Relaxed structures from a DFT study of CH3C(O)CC(CH)O adsorbed on Ir(211)

They can include metastable forms and reference structures, such as a clean host or a free molecule. Learned potentials proposed many of the starting structures, and made any amorphous part.

A slab (C5H4Ir72O2), relaxed in rev-vdW-DF2 with the first 36 atoms held:
83
Lattice="10.5678 0 0 -2.1136 10.3543 0 0 0 25" pbc="T T F"
Ir 9.511 0.863 6
Ir 7.397 2.589 6
Ir 5.284 4.314 6
Ir 3.17 6.04 6
Ir 1.057 7.766 6
Ir -1.057 9.492 6
Ir 3.523 0 6.788
Ir 1.409 1.726 6.788
Ir -0.705 3.451 6.788
Ir 7.75 5.177 6.788
Ir 5.636 6.903 6.788
Ir 3.523 8.629 6.788
Ir 5.988 0.863 7.575
Ir 3.875 2.589 7.575
Ir 1.761 4.314 7.575
Ir -0.352 6.04 7.575
Ir 8.102 7.766 7.575
Ir 5.988 9.492 7.575
Ir 0 0 8.363
Ir 8.454 1.726 8.363
Ir 6.341 3.451 8.363
Ir 4.227 5.177 8.363
Ir 2.114 6.903 8.363
Ir 0 8.629 8.363
Ir 2.466 0.863 9.151
Ir 0.352 2.589 9.151
Ir 8.806 4.314 9.151
Ir 6.693 6.04 9.151
Ir 4.579 7.766 9.151
Ir 2.466 9.492 9.151
Ir 7.045 0 9.938
Ir 4.932 1.726 9.938
Ir 2.818 3.451 9.938
Ir 0.705 5.177 9.938
Ir -1.409 6.903 9.938
Ir 7.045 8.629 9.938
Ir 9.495 0.85 10.711
Ir 7.379 2.563 10.716
Ir 5.273 4.288 10.707
Ir 3.153 6.024 10.712
Ir 1.044 7.741 10.728
Ir -1.071 9.476 10.722
Ir 1.39 1.705 11.453
Ir 9.839 3.431 11.463
Ir 7.732 5.148 11.458
Ir 5.618 6.879 11.455
Ir 3.484 8.588 11.473
Ir 1.371 10.31 11.474
Ir 1.771 4.319 12.247
Ir -0.353 6.046 12.242
Ir 8.109 7.776 12.245
Ir 5.998 9.505 12.248
Ir 5.986 0.866 12.258
Ir 3.869 2.602 12.269
Ir 0.013 0 13.127
Ir 8.472 1.721 13.125
Ir 6.332 3.456 13.127
Ir 4.236 5.182 13.059
Ir 2.164 6.915 13.349
Ir 0.03 8.65 13.298
Ir 2.461 0.916 13.793
Ir 0.343 2.561 13.784
Ir 8.757 4.295 13.792
Ir 6.682 6.023 13.788
Ir 4.622 7.767 13.783
Ir 2.494 9.526 13.793
Ir 4.905 1.672 14.506
Ir 2.79 3.442 14.548
Ir 0.594 5.061 14.47
Ir 9.081 6.832 14.486
Ir 6.986 8.575 14.49
Ir 4.901 10.306 14.503
C -0.177 8.195 15.323
C 1.754 6.479 15.412
H -0.633 8.995 15.925
O 3.288 4.746 16.075
C 0.911 7.529 16.104
C 2.901 5.954 16.183
H 3.632 7.847 16.906
H 4.697 6.418 17.221
C 3.663 6.781 17.166
O 1.035 7.776 17.3
H 3.185 6.678 18.154

A slab (C5H4Ir72O2), relaxed in rev-vdW-DF2 with the first 36 atoms held:
83
Lattice="10.5678 0 0 -2.1136 10.3543 0 0 0 25" pbc="T T F"
Ir 9.511 0.863 6
Ir 7.397 2.589 6
Ir 5.284 4.314 6
Ir 3.17 6.04 6
Ir 1.057 7.766 6
Ir -1.057 9.492 6
Ir 3.523 0 6.788
Ir 1.409 1.726 6.788
Ir -0.705 3.451 6.788
Ir 7.75 5.177 6.788
Ir 5.636 6.903 6.788
Ir 3.523 8.629 6.788
Ir 5.988 0.863 7.575
Ir 3.875 2.589 7.575
Ir 1.761 4.314 7.575
Ir -0.352 6.04 7.575
Ir 8.102 7.766 7.575
Ir 5.988 9.492 7.575
Ir 0 0 8.363
Ir 8.454 1.726 8.363
Ir 6.341 3.451 8.363
Ir 4.227 5.177 8.363
Ir 2.114 6.903 8.363
Ir 0 8.629 8.363
Ir 2.466 0.863 9.151
Ir 0.352 2.589 9.151
Ir 8.806 4.314 9.151
Ir 6.693 6.04 9.151
Ir 4.579 7.766 9.151
Ir 2.466 9.492 9.151
Ir 7.045 0 9.938
Ir 4.932 1.726 9.938
Ir 2.818 3.451 9.938
Ir 0.705 5.177 9.938
Ir -1.409 6.903 9.938
Ir 7.045 8.629 9.938
Ir 9.497 0.841 10.732
Ir 7.385 2.573 10.721
Ir 5.267 4.301 10.709
Ir 3.155 6.019 10.716
Ir 1.046 7.738 10.704
Ir -1.078 9.481 10.718
Ir 1.372 1.696 11.489
Ir 9.836 3.406 11.497
Ir 7.73 5.157 11.451
Ir 5.611 6.879 11.46
Ir 3.501 8.597 11.459
Ir 1.394 10.33 11.45
Ir 5.991 0.868 12.243
Ir 3.885 2.601 12.242
Ir 8.111 7.761 12.247
Ir 5.98 9.485 12.236
Ir 1.75 4.31 12.264
Ir -0.359 6.051 12.266
Ir 6.349 3.46 13.131
Ir 4.241 5.177 13.122
Ir 2.108 6.904 13.123
Ir 0.016 8.63 13.061
Ir 8.453 1.76 13.227
Ir -2.065 10.34 13.245
Ir 2.524 0.858 13.777
Ir 8.796 4.388 13.796
Ir 6.682 6.012 13.785
Ir 4.53 7.75 13.79
Ir 2.451 9.477 13.789
Ir 0.393 2.626 13.857
Ir 4.883 1.675 14.491
Ir 2.824 3.409 14.503
Ir 0.682 5.159 14.508
Ir 6.929 8.518 14.472
Ir 4.87 10.281 14.491
Ir 9.14 6.91 14.554
C 8.323 1.263 15.272
C 8.126 9.92 15.377
C 9.734 0.939 15.537
O -0.042 1.913 15.865
H 7.955 2.081 15.908
O -0.988 8.182 16.122
C -1.382 9.393 16.229
H 2.065 0.564 16.881
C -0.742 10.184 17.325
H 0.627 0.407 17.891
H -0.182 9.511 17.985

A slab (C5H4Ir72O2), relaxed in rev-vdW-DF2 with the first 36 atoms held:
83
Lattice="10.5678 0 0 -2.1136 10.3543 0 0 0 25" pbc="T T F"
Ir 9.511 0.863 6
Ir 7.397 2.589 6
Ir 5.284 4.314 6
Ir 3.17 6.04 6
Ir 1.057 7.766 6
Ir -1.057 9.492 6
Ir 3.523 0 6.788
Ir 1.409 1.726 6.788
Ir -0.705 3.451 6.788
Ir 7.75 5.177 6.788
Ir 5.636 6.903 6.788
Ir 3.523 8.629 6.788
Ir 5.988 0.863 7.575
Ir 3.875 2.589 7.575
Ir 1.761 4.314 7.575
Ir -0.352 6.04 7.575
Ir 8.102 7.766 7.575
Ir 5.988 9.492 7.575
Ir 0 0 8.363
Ir 8.454 1.726 8.363
Ir 6.341 3.451 8.363
Ir 4.227 5.177 8.363
Ir 2.114 6.903 8.363
Ir 0 8.629 8.363
Ir 2.466 0.863 9.151
Ir 0.352 2.589 9.151
Ir 8.806 4.314 9.151
Ir 6.693 6.04 9.151
Ir 4.579 7.766 9.151
Ir 2.466 9.492 9.151
Ir 7.045 0 9.938
Ir 4.932 1.726 9.938
Ir 2.818 3.451 9.938
Ir 0.705 5.177 9.938
Ir -1.409 6.903 9.938
Ir 7.045 8.629 9.938
Ir 9.502 0.845 10.719
Ir 7.386 2.571 10.718
Ir 5.27 4.292 10.72
Ir 3.16 6.017 10.707
Ir 1.039 7.755 10.703
Ir -1.079 9.476 10.712
Ir 1.386 1.702 11.463
Ir 9.846 3.425 11.46
Ir 7.733 5.156 11.452
Ir 5.602 6.863 11.479
Ir 3.521 8.591 11.477
Ir 1.394 10.34 11.45
Ir 1.752 4.321 12.246
Ir 6.018 0.862 12.28
Ir 3.883 2.587 12.255
Ir -0.336 6.036 12.268
Ir 8.09 7.779 12.254
Ir 5.977 9.504 12.287
Ir 2.092 6.916 13.036
Ir -0.002 0.019 13.143
Ir 8.442 1.721 13.137
Ir 6.36 3.455 13.138
Ir -0.004 8.627 13.129
Ir 4.247 5.199 13.254
Ir 2.441 0.831 13.788
Ir 0.345 2.595 13.794
Ir 8.82 4.314 13.786
Ir 6.725 6.015 13.778
Ir 2.409 9.502 13.759
Ir 4.58 7.776 13.855
Ir 4.851 1.666 14.492
Ir 2.768 3.383 14.495
Ir 9.104 6.857 14.498
Ir 7.069 8.553 14.507
Ir 0.657 5.158 14.572
Ir 4.853 10.297 14.575
C 3.774 5.003 15.279
C 3.046 6.217 15.729
C 3.769 7.486 15.69
H 4.666 4.795 15.895
O 1.796 6.146 16.052
O 4.419 9.633 16.453
C 3.823 8.484 16.668
C 3.273 8.319 18.053
H 2.859 7.317 18.21
H 2.477 9.062 18.216
H 4.063 8.516 18.793

A slab (C5H4Ir72O2), relaxed in rev-vdW-DF2 with the first 36 atoms held:
83
Lattice="10.5678 0 0 -2.1136 10.3543 0 0 0 25" pbc="T T F"
Ir 9.511 0.863 6
Ir 7.397 2.589 6
Ir 5.284 4.314 6
Ir 3.17 6.04 6
Ir 1.057 7.766 6
Ir -1.057 9.492 6
Ir 3.523 0 6.788
Ir 1.409 1.726 6.788
Ir -0.705 3.451 6.788
Ir 7.75 5.177 6.788
Ir 5.636 6.903 6.788
Ir 3.523 8.629 6.788
Ir 5.988 0.863 7.575
Ir 3.875 2.589 7.575
Ir 1.761 4.314 7.575
Ir -0.352 6.04 7.575
Ir 8.102 7.766 7.575
Ir 5.988 9.492 7.575
Ir 0 0 8.363
Ir 8.454 1.726 8.363
Ir 6.341 3.451 8.363
Ir 4.227 5.177 8.363
Ir 2.114 6.903 8.363
Ir 0 8.629 8.363
Ir 2.466 0.863 9.151
Ir 0.352 2.589 9.151
Ir 8.806 4.314 9.151
Ir 6.693 6.04 9.151
Ir 4.579 7.766 9.151
Ir 2.466 9.492 9.151
Ir 7.045 0 9.938
Ir 4.932 1.726 9.938
Ir 2.818 3.451 9.938
Ir 0.705 5.177 9.938
Ir -1.409 6.903 9.938
Ir 7.045 8.629 9.938
Ir 9.496 0.838 10.713
Ir 7.383 2.582 10.707
Ir 5.269 4.3 10.712
Ir 3.164 6.023 10.718
Ir 1.043 7.747 10.724
Ir -1.069 9.466 10.71
Ir 1.374 1.684 11.467
Ir 9.844 3.426 11.461
Ir 7.741 5.159 11.479
Ir 5.617 6.875 11.467
Ir 3.503 8.602 11.453
Ir 1.39 10.332 11.451
Ir 3.871 2.603 12.248
Ir 5.969 9.489 12.243
Ir 5.996 0.865 12.255
Ir 1.761 4.347 12.268
Ir -0.347 6.034 12.278
Ir 8.1 7.775 12.265
Ir 8.45 1.687 13.112
Ir 6.34 3.445 13.116
Ir 4.24 5.191 13.143
Ir 2.11 6.898 13.143
Ir 0.007 8.631 13.141
Ir 0.044 0.035 13.252
Ir 2.489 0.848 13.772
Ir 0.408 2.639 13.808
Ir 6.687 6.004 13.788
Ir 4.585 7.764 13.795
Ir 2.458 9.473 13.777
Ir 8.777 4.251 13.874
Ir 4.856 1.676 14.492
Ir 2.838 3.388 14.5
Ir 9.072 6.864 14.5
Ir 7.01 8.636 14.52
Ir 0.673 5.17 14.562
Ir 4.802 10.296 14.553
C 9.874 0.122 15.178
C 8.96 1.338 15.329
C 9.607 2.696 15.338
H 0.059 0.043 15.985
O 7.808 1.107 15.977
C -0.656 3.472 16.518
O 0.102 4.507 16.458
H 8.278 3.16 17.847
C 9.376 3.087 17.858
H 9.615 2.035 18.079
H 9.788 3.739 18.636

A slab (C5H4Ir72O2), relaxed in rev-vdW-DF2 with the first 36 atoms held:
83
Lattice="10.5678 0 0 -2.1136 10.3543 0 0 0 25" pbc="T T F"
Ir 9.511 0.863 6
Ir 7.397 2.589 6
Ir 5.284 4.314 6
Ir 3.17 6.04 6
Ir 1.057 7.766 6
Ir -1.057 9.492 6
Ir 3.523 0 6.788
Ir 1.409 1.726 6.788
Ir -0.705 3.451 6.788
Ir 7.75 5.177 6.788
Ir 5.636 6.903 6.788
Ir 3.523 8.629 6.788
Ir 5.988 0.863 7.575
Ir 3.875 2.589 7.575
Ir 1.761 4.314 7.575
Ir -0.352 6.04 7.575
Ir 8.102 7.766 7.575
Ir 5.988 9.492 7.575
Ir 0 0 8.363
Ir 8.454 1.726 8.363
Ir 6.341 3.451 8.363
Ir 4.227 5.177 8.363
Ir 2.114 6.903 8.363
Ir 0 8.629 8.363
Ir 2.466 0.863 9.151
Ir 0.352 2.589 9.151
Ir 8.806 4.314 9.151
Ir 6.693 6.04 9.151
Ir 4.579 7.766 9.151
Ir 2.466 9.492 9.151
Ir 7.045 0 9.938
Ir 4.932 1.726 9.938
Ir 2.818 3.451 9.938
Ir 0.705 5.177 9.938
Ir -1.409 6.903 9.938
Ir 7.045 8.629 9.938
Ir 9.496 0.852 10.703
Ir 7.376 2.566 10.719
Ir 5.278 4.296 10.709
Ir 3.161 6.019 10.715
Ir 1.04 7.742 10.713
Ir -1.068 9.474 10.716
Ir 1.394 1.701 11.474
Ir 9.838 3.43 11.462
Ir 7.732 5.149 11.461
Ir 5.619 6.879 11.456
Ir 3.486 8.582 11.467
Ir 1.368 10.311 11.488
Ir 1.769 4.318 12.245
Ir -0.352 6.045 12.246
Ir 8.107 7.771 12.247
Ir 5.992 9.503 12.249
Ir 5.988 0.864 12.256
Ir 3.868 2.575 12.263
Ir 10.545 0 13.075
Ir 8.463 1.731 13.126
Ir 6.333 3.461 13.125
Ir 4.233 5.176 13.111
Ir 0.027 8.65 13.244
Ir 2.153 6.922 13.274
Ir 0.331 2.587 13.783
Ir 8.789 4.313 13.8
Ir 6.688 6.024 13.79
Ir 4.61 7.762 13.784
Ir 2.518 9.529 13.794
Ir 2.446 0.867 13.854
Ir 4.908 1.692 14.509
Ir 2.777 3.397 14.492
Ir 0.65 5.094 14.484
Ir 9.09 6.866 14.513
Ir 6.984 8.576 14.49
Ir 4.914 10.304 14.507
C 1.788 6.601 15.303
C -0.149 8.3 15.293
O 1.739 0.278 15.795
H 2.659 6.294 15.898
C 0.988 7.617 16.035
C -0.627 9.444 16.111
O 1.229 7.886 17.21
H 8.214 9.693 17.315
C -1.358 9.225 17.398
H -1.465 8.161 17.628
H -0.812 9.732 18.207
